Relaxed surfaces of ZnGeO3 (R3c)

Miller indices refer to the conventional cell with roughly a = 5.1 Å, c = 13.1 Å. A slab's termination, or an adsorbate's site, needn't be the most stable one. Unless it was free, the lattice is the bulk crystal's, which may come from another functional.

A (01-15) slab (20 Ge, 60 O and 20 Zn atoms), relaxed in r2SCAN with the first 38 atoms held:
100
Lattice="8.8112 0 0 -2.8557 9.6174 0 0 0 25.1269" pbc="T T F"
O 1.495 1.397 10.552
O 0.067 6.206 10.552
Zn 6.441 1.913 10.71
Zn 5.013 6.721 10.71
Ge 3.356 0.996 10.976
Ge 1.928 5.805 10.976
O 5.148 0.484 11.141
O 3.721 5.293 11.141
O -0.553 3.071 11.445
O -1.981 7.88 11.445
O 3.565 2.722 11.67
O 2.137 7.531 11.67
Zn 0.608 0.18 11.828
Zn -0.82 4.989 11.828
Ge 4.906 4.073 12.095
Ge 3.478 8.882 12.095
O 7.556 0.672 12.26
O 6.128 5.48 12.26
O 2.763 0.201 12.563
O 1.335 5.01 12.563
O 6.023 2.741 12.789
O 4.595 7.55 12.789
Zn 2.158 3.257 12.947
Zn 0.73 8.066 12.947
Ge 7.883 2.341 13.213
Ge 6.455 7.15 13.213
O 0.865 1.829 13.378
O -0.563 6.637 13.378
O 3.975 4.416 13.682
O 2.547 9.224 13.682
O -0.719 4.066 13.908
O -2.146 8.875 13.908
Zn 5.135 1.525 14.066
Zn 3.707 6.334 14.066
Ge 2.05 0.609 14.332
Ge 0.622 5.417 14.332
O 3.273 2.016 14.497
O 1.845 6.825 14.497
O 3.412 0.883 6.782
O 1.848 5.623 6.877
O 6.854 5.323 7.077
Zn 6.361 7.185 7.406
O 5.91 2.663 7.491
Zn 7.805 2.437 7.632
Zn 0.068 5.585 7.623
O 4.325 7.477 7.632
Zn 1.812 0.698 7.799
Ge 4.713 1.387 7.767
Ge 3.185 6.121 7.825
O -2.642 9.124 7.906
O 0.872 2.373 8.07
O 4.334 4.793 8.243
O -0.513 7.437 8.153
O 2.834 9.531 8.168
Ge 6.214 4.609 8.633
Ge 4.571 9.203 8.685
O -0.824 4.024 8.92
O 3.83 1.77 9.286
O 2.38 6.607 9.346
O 7.665 1.288 9.356
O 6.366 6.302 9.467
Zn 1.894 8.446 9.55
Zn 3.511 3.66 9.619
Ge 0.482 2.795 9.83
Ge -0.936 7.464 9.885
O 1.675 4.142 10.063
O 0.128 8.988 10.069
O 5.639 3.702 10.277
O 4.243 8.466 10.314
Zn 4.979 9.175 14.73
O 7.284 1.44 14.768
Zn 6.455 4.617 14.818
O 5.814 6.392 14.774
O 1.7 4.115 15.101
O 0.275 8.993 15.165
Ge 3.599 3.675 15.525
Ge 2.136 8.418 15.598
O 5.508 3.154 15.694
O 3.901 7.993 15.71
O -0.457 5.807 15.81
O 1.043 1.058 15.863
O 3.842 5.368 16.143
O 5.209 0.663 16.385
Ge 6.694 1.836 16.439
Zn -0.512 7.702 16.478
Zn 1.13 3.051 16.702
O -0.901 3.181 16.91
Ge 5.04 6.608 16.916
O 6.382 8.02 16.883
O 3.041 2.875 17.048
O 1.363 7.739 17.069
Ge 0.504 0.139 17.32
Zn 3.438 0.994 17.255
Ge -0.81 4.929 17.338
O 7.655 0.696 17.507
O 6.376 5.461 17.612
Zn 2.306 6.151 17.81
O 0.771 4.888 18.072
O 1.963 0.238 18.241
O 4.015 6.824 18.292

A (11-20) slab (10 Ge, 30 O and 10 Zn atoms), relaxed in r2SCAN:
50
Lattice="5.2262 0 0 0.4114 7.2323 0 0 0 25.9748" pbc="T T F"
O 3.645 5.821 6.866
O 1.342 1.54 7.042
O 4.423 3.239 7.193
Zn 2.416 3.111 7.495
Zn 2.29 6.89 7.681
Ge 4.818 4.974 7.78
Ge 5.098 1.712 8.074
O 1.324 4.691 8.077
O 5.508 7.133 8.368
O 3.408 1.934 8.928
O 4.222 4.807 9.533
O 0.811 2.079 9.646
O 2.626 6.941 9.845
Zn 0.424 7.14 10.306
Ge 2.511 1.608 10.429
Zn 0.317 3.717 10.503
Ge 2.825 5.293 10.595
O 2.502 3.466 11.036
O 4.052 1.054 11.438
O 1.048 5.549 11.353
O 1.481 1.127 11.998
O 3.704 5.587 12.145
O 5.134 3.399 12.408
Ge 5.183 1.603 12.912
Zn 2.744 0.024 13.011
Zn 2.95 3.64 12.963
Ge 5.389 5.219 13.063
O 5.34 7.016 13.567
O 3.499 1.971 13.83
O 1.687 4.743 13.977
O 4.257 4.67 14.537
O 0.842 1.933 14.622
O 2.708 7.082 14.939
Ge 2.619 1.677 15.38
Zn 0.111 0.101 15.472
Ge 2.717 5.224 15.546
Zn 0.218 3.524 15.669
O 2.42 3.325 16.13
O 1.017 5.695 16.329
O 4.017 1.191 16.442
O 3.614 5.55 17.047
O 5.303 3.517 17.607
O 1.118 1.075 17.898
Ge 5.304 5.328 17.901
Ge 4.612 1.357 18.195
Zn 2.084 3.274 18.294
Zn 2.621 6.727 18.48
O 4.629 6.856 18.782
O 1.548 5.157 18.933
O 3.439 2.205 19.109

A (01-15) slab (10 Ge, 30 O and 10 Zn atoms), relaxed in r2SCAN with the first 20 atoms held:
50
Lattice="5.0162 0 0 2.5081 8.4467 0 0 0 24.8232" pbc="T T F"
O 3.102 6.43 10.326
O 4.103 1.831 10.552
Zn 5.016 6.719 10.71
Ge 5.016 3.501 10.976
O 6.017 5.073 11.141
O 1.915 0.344 11.445
O 3.422 4.192 11.67
Zn 5.016 0.634 11.828
Ge 2.508 5.862 12.095
O 6.523 7.435 12.26
O 5.61 2.706 12.563
O 4.103 6.554 12.789
Zn 2.508 2.995 12.947
Ge 5.016 8.224 13.213
O 3.509 1.35 13.378
O 1.915 5.067 13.682
O 0.914 0.469 13.908
Zn 5.016 5.357 14.066
Ge 5.016 2.138 14.332
O 4.015 3.711 14.497
O 5.202 3.474 6.876
O 6.974 8.047 7.061
Zn 5.099 8.183 7.49
Zn 4.894 1.725 7.685
O 4.138 6.425 7.658
Ge 5.072 4.893 7.828
O 2.987 1.67 8.076
O 1.682 5.519 8.261
Ge 2.499 7.226 8.604
O 1.026 0.357 8.85
O 4.41 4.2 9.345
Zn 2.501 4.307 9.532
O 5.966 7.88 9.517
Ge 2.536 1.2 9.775
O 1.535 2.748 10.125
Zn 2.585 7.316 14.518
O 5.685 7.37 14.801
O 1.457 2.857 15.279
Ge 2.574 4.473 15.55
O 3.533 6.101 15.708
O 4.268 1.313 15.885
O 5.932 5.203 16.413
Ge 5.203 6.921 16.493
Zn 2.45 1.878 16.739
O 4.211 8.426 16.884
O 3.141 3.698 17.09
Zn 5.06 3.606 17.191
Ge 5.064 0.537 17.283
O 6.559 7.586 17.589
O 0.626 1.991 18.094

A (11-26) slab (14 Ge, 42 O and 14 Zn atoms), relaxed in r2SCAN with the first 30 atoms held:
70
Lattice="7.244 0 0 -3.4736 7.9638 0 0 0 24.6932" pbc="T T F"
O 1.313 2.208 10.284
Zn 0.294 6.447 10.257
Zn 3.916 6.447 10.257
O 0.047 4.503 10.494
O -1.339 7.517 10.552
Ge -1.722 3.988 10.82
Ge 1.9 3.988 10.82
O 4.935 0.316 10.94
O 3.669 3.382 10.883
O 2.283 5.79 11.15
Zn 0.294 1.708 11.9
Zn 3.916 1.708 11.9
O -2.161 5.432 11.928
O 3.818 7.728 12.137
O 5.905 2.777 12.195
O 0.196 6.606 12.526
Ge -1.574 7.213 12.463
Ge 2.048 7.213 12.463
O 1.461 3.54 12.584
O 2.283 1.051 12.793
Zn 0.442 4.932 13.543
Zn 4.064 4.932 13.543
O 5.083 0.692 13.571
O 3.818 2.988 13.781
O 2.431 6.002 13.838
Ge 2.048 2.473 14.107
Ge 5.67 2.473 14.107
O 0.196 1.867 14.169
O -2.013 6.764 14.227
O -1.191 4.275 14.437
O 2.998 5.959 6.682
O 5.103 3.715 6.923
O -1.444 6.88 6.965
Zn 3.633 0.044 7.132
Zn 3.785 7.692 7.071
O 0.239 4.643 7.226
O 5.486 0.846 7.283
O 1.081 1.414 7.53
Zn -0.498 2.596 7.506
Ge -1.475 5.214 7.525
Ge 1.774 5.404 7.745
Zn 3.922 3.177 8.473
O 1.129 6.842 8.59
O 3.405 1.206 8.74
O 2.353 4.242 8.906
O 7.106 0.024 9.201
Ge 5.367 0.729 9.197
Ge 1.636 0.895 9.237
O -2.158 5.154 9.194
O 5.712 2.52 9.375
Zn 3.947 0.02 14.947
O 1.593 3.874 15.178
Zn 0.541 0.131 15.261
O 2.45 1.19 15.414
O 0.329 6.165 15.504
O 5.066 2.017 15.786
O 3.993 5.131 15.802
Ge 2.164 5.607 15.855
Ge -1.417 5.564 15.972
O 2.617 7.47 16.032
Ge 5.726 0.955 17.047
O -1.779 7.279 16.956
Ge 2.573 0.844 17.261
Zn 3.802 3.838 17.327
O -1.248 4.392 17.291
Zn 0.62 3.526 17.41
O 2.001 4.984 17.502
O -0.044 1.613 17.61
O 4.227 0.384 17.779
O 2.481 2.45 17.896

A (10-17) slab (12 Ge, 36 O and 12 Zn atoms), relaxed in r2SCAN with the first 24 atoms held:
60
Lattice="5.0162 0 0 -2.5081 11.0305 0 0 0 24.6711" pbc="T T F"
O 4.103 0.836 10.397
Ge 2.508 4.197 10.507
Zn 0 2.572 10.622
O 1.001 7.403 10.848
O 1.915 2.43 11.081
O -1.595 8.347 11.253
Ge 2.508 0.677 11.364
Zn 2.508 10.083 11.478
O 4.015 3.884 11.705
O 0.593 9.941 11.937
O 1.595 4.828 12.11
Ge 0 8.189 12.22
Zn 2.508 6.564 12.335
O 1.001 0.365 12.561
O -0.593 6.422 12.794
O 3.422 1.309 12.967
Ge 0 4.669 13.077
Zn 2.508 3.044 13.191
O 1.507 7.876 13.418
O 0.593 2.903 13.65
O -0.914 8.82 13.823
Ge 0 1.15 13.934
Zn 0 10.556 14.048
O 3.509 4.357 14.275
O 1.662 3.655 7.063
O -0.623 5.109 7.409
Zn 2.516 5.371 7.488
O 3.317 0.27 7.792
Zn 2.488 2.014 7.857
Ge 0.148 3.677 8.054
O 0.532 1.752 8.245
O 1.634 6.864 8.249
O -0.986 8.004 8.647
Zn -0.039 9.613 8.757
Ge 4.769 0.22 8.856
O 3.559 3.23 9.14
Zn -0.021 6.345 9.178
O 1.881 9.493 9.267
O 0.91 4.308 9.599
Ge 2.53 7.685 9.591
O -1.039 10.925 9.956
O 3.191 5.885 10.178
O 1.872 10.438 14.623
O 0.936 5.377 14.764
Ge 2.498 8.636 14.784
Zn -0.057 7.018 14.862
O 1.493 0.897 15.06
O 3.083 6.987 15.344
Ge 2.567 5.201 15.581
O 4.003 1.795 15.988
O 0.993 8.287 15.985
O 1.692 3.521 16.226
Zn -0.193 3.729 16.168
Ge 2.256 1.88 16.389
O -1.535 9.463 16.516
O 3.696 5.026 16.901
Ge 0.119 9.427 16.941
Zn 0.008 0.224 17.174
O 1.513 1.179 17.761
O 1.05 10.341 17.978

A (10-14) slab (32 Ge, 96 O and 32 Zn atoms), relaxed in r2SCAN with the first 64 atoms held:
160
Lattice="10.0325 0 0 0 14.488 0 0 0 24.3755" pbc="T T F"
Zn 0 3.619 10.825
Zn 5.016 3.619 10.825
Zn 0 7.241 10.825
Zn 5.016 7.241 10.825
Zn 0 10.863 10.825
Zn 5.016 10.863 10.825
Zn 0 14.485 10.825
Zn 5.016 14.485 10.825
Ge 2.508 1.603 11.098
Ge 7.524 1.603 11.098
Ge 2.508 5.225 11.098
Ge 7.524 5.225 11.098
Ge 2.508 8.847 11.098
Ge 7.524 8.847 11.098
Ge 2.508 12.469 11.098
Ge 7.524 12.469 11.098
O 1.915 3.373 11.237
O 6.931 3.373 11.237
O 3.102 6.995 11.237
O 8.118 6.995 11.237
O 1.915 10.617 11.237
O 6.931 10.617 11.237
O 3.102 14.239 11.237
O 8.118 14.239 11.237
O 1.001 1.016 12.188
O 6.017 1.016 12.188
O 4.015 4.638 12.188
O 9.031 4.638 12.188
O 1.001 8.26 12.188
O 6.017 8.26 12.188
O 4.015 11.882 12.188
O 9.031 11.882 12.188
O 3.422 1.838 12.805
O 8.438 1.838 12.805
O 1.595 5.46 12.805
O 6.611 5.46 12.805
O 3.422 9.082 12.805
O 8.438 9.082 12.805
O 1.595 12.704 12.805
O 6.611 12.704 12.805
Zn 2.508 3.471 13.434
Zn 7.524 3.471 13.434
Zn 2.508 7.093 13.434
Zn 7.524 7.093 13.434
Zn 2.508 10.715 13.434
Zn 7.524 10.715 13.434
Zn 2.508 14.337 13.434
Zn 7.524 14.337 13.434
Ge 0 1.454 13.707
Ge 5.016 1.454 13.707
Ge 0 5.076 13.707
Ge 5.016 5.076 13.707
Ge 0 8.698 13.707
Ge 5.016 8.698 13.707
Ge 0 12.32 13.707
Ge 5.016 12.32 13.707
O 0.593 3.224 13.846
O 5.61 3.224 13.846
O 4.423 6.846 13.846
O 9.439 6.846 13.846
O 0.593 10.468 13.846
O 5.61 10.468 13.846
O 4.423 14.09 13.846
O 9.439 14.09 13.846
O 6.114 1.727 7.026
O 8.772 4.887 7.067
O 6.177 5.806 7.257
O 8.279 9.777 7.296
O 8.685 1.922 7.411
Zn 7.355 3.433 7.408
Zn 7.835 6.6 7.503
O 3.318 2.06 7.643
O 1.537 5.514 7.619
O 3.531 9.451 7.559
O 1.641 12.912 7.634
O 6.597 13.023 7.57
Zn 7.365 0.377 7.745
Zn 7.435 11.306 7.875
Zn 2.548 0.147 8.073
Zn 2.513 3.737 8.116
O 9.431 7.448 8.145
Zn 2.51 10.965 8.098
Ge 4.976 1.861 8.374
Ge 9.986 5.026 8.351
Ge 9.458 9.198 8.41
O 0.545 10.717 8.449
Zn 2.298 7.071 8.459
O 5.587 10.846 8.548
O 4.409 14.305 8.499
O 9.418 14.266 8.48
Ge 9.879 1.656 8.634
O 0.631 3.324 8.625
O 5.583 3.65 8.608
Ge 5.156 5.464 8.623
O 4.298 7.153 8.614
Ge 4.85 9.029 8.648
Ge 0.173 12.638 8.627
Ge 5.183 12.683 8.634
O 1.432 1.033 9.525
O 3.525 4.818 9.512
O 6.433 8.442 9.503
O 3.514 12.016 9.547
O 8.571 11.997 9.525
O 6.511 1.148 9.597
O 8.572 4.806 9.622
O 1.514 8.389 9.617
O 4.093 1.967 10.219
O 0.925 5.598 10.219
O 9.069 9.257 10.198
O 9.131 1.946 10.275
O 5.952 5.658 10.254
O 4.105 9.255 10.305
O 0.892 12.814 10.297
O 5.92 12.845 10.296
O 1.426 0.811 14.735
O 6.593 0.861 14.737
O 1.423 8.084 14.744
O 6.6 8.124 14.728
O 8.496 4.452 14.802
O 3.479 4.583 14.774
O 3.521 11.77 14.762
O 8.47 11.752 14.769
O 4.301 1.562 15.438
O 4.311 8.834 15.425
O 9.148 1.823 15.535
O 5.945 5.46 15.531
O 9.1 9.155 15.529
O 0.929 5.134 15.636
O 0.96 12.389 15.64
O 5.931 12.697 15.552
Zn 4.987 7.101 16.033
Zn 4.929 14.316 16.023
Ge 7.5 1.506 16.11
Zn 0.243 3.364 16.144
Ge 7.491 8.771 16.109
Ge 7.35 4.601 16.195
Ge 2.598 5.298 16.228
Ge 7.371 11.894 16.167
Zn 0.038 10.761 16.349
Ge 2.629 12.308 16.263
Zn 4.544 10.377 16.41
Ge 1.605 0.726 16.515
Zn 3.85 2.954 16.523
Ge 1.613 8.21 16.518
O 6.719 2.992 16.593
O 3.003 6.986 16.585
O 6.656 10.294 16.551
O 3.003 14.052 16.559
O 1.825 2.422 16.84
O 1.713 9.909 16.811
O 7.338 0.222 17.253
O 7.285 7.577 17.312
O 3.698 11.66 17.449
O 8.58 12.01 17.408
O 3.45 4.488 17.477
O 8.445 4.897 17.483
Zn 9.005 6.671 17.586
Zn 9.006 13.865 17.623
O 0.63 0.061 17.75
O 0.587 7.471 17.674
